Relaxed point defects in Cd3BeSe4 (P-43m)

Each is one defect in a periodic cell, named by the atoms that it adds and removes. Nearby atoms may have rearranged, and its site needn't be the most stable one. Unless it was free, the lattice is the bulk crystal's, which may come from another functional.

One interstitial C atom (Be8CCd24Se32, net moment 2 μB), relaxed in r2SCAN+rVV10 with the lattice free:
65
Lattice="11.7549 0.054 -0.054 0.054 11.7549 -0.054 11.7549 11.7549 11.6469" pbc="T T T"
Be 11.782 11.779 -0.103
C 5.039 5.037 0.824
Se 10.519 4.641 1.22
Se 7.323 7.321 1.202
Se 4.644 10.517 1.22
Se 10.488 10.486 1.222
Se 13.042 13.04 1.243
Se 7.24 1.406 1.251
Se 1.408 7.238 1.251
Se 3.985 3.983 1.878
Cd 8.858 5.942 2.817
Cd 5.944 8.856 2.817
Cd 11.787 8.855 2.836
Cd 8.857 11.785 2.836
Cd 14.739 11.775 2.826
Cd 11.777 14.736 2.826
Cd 14.503 6.051 3.061
Cd 6.053 14.501 3.061
Se 7.24 4.61 4.455
Se 4.612 7.238 4.455
Se 10.475 7.231 4.465
Se 7.233 10.472 4.465
Se 13.109 10.472 4.455
Se 16.321 13.04 4.522
Se 10.475 13.107 4.455
Se 13.042 16.319 4.522
Be 5.907 5.904 5.784
Cd 8.859 8.857 5.766
Cd 14.728 8.855 5.777
Be 11.794 11.792 5.77
Be 17.667 11.779 5.783
Cd 8.857 14.726 5.777
Cd 14.739 14.736 5.787
Be 11.782 17.665 5.783
Se 16.398 16.396 6.991
Se 7.235 7.233 7.072
Se 13.099 7.231 7.09
Se 10.479 10.476 7.086
Se 16.343 10.486 7.076
Se 7.233 13.097 7.09
Se 13.109 13.107 7.09
Se 10.488 16.34 7.076
Cd 11.799 8.857 8.705
Cd 17.694 8.904 8.658
Cd 8.859 11.796 8.705
Cd 14.728 11.785 8.707
Cd 11.787 14.726 8.707
Cd 17.699 14.799 8.652
Cd 8.906 17.691 8.658
Cd 14.802 17.697 8.652
Se 19.078 16.414 10.187
Se 16.416 19.076 10.187
Se 13.099 10.472 10.331
Se 18.99 10.544 10.275
Se 10.475 13.097 10.331
Se 16.367 13.161 10.27
Se 13.163 16.365 10.27
Se 10.546 18.988 10.275
Cd 14.503 14.501 11.511
Be 17.751 17.748 11.515
Cd 20.661 20.659 11.518
Be 17.661 11.832 11.604
Cd 20.613 14.799 11.566
Be 11.835 17.659 11.604
Cd 14.802 20.61 11.566
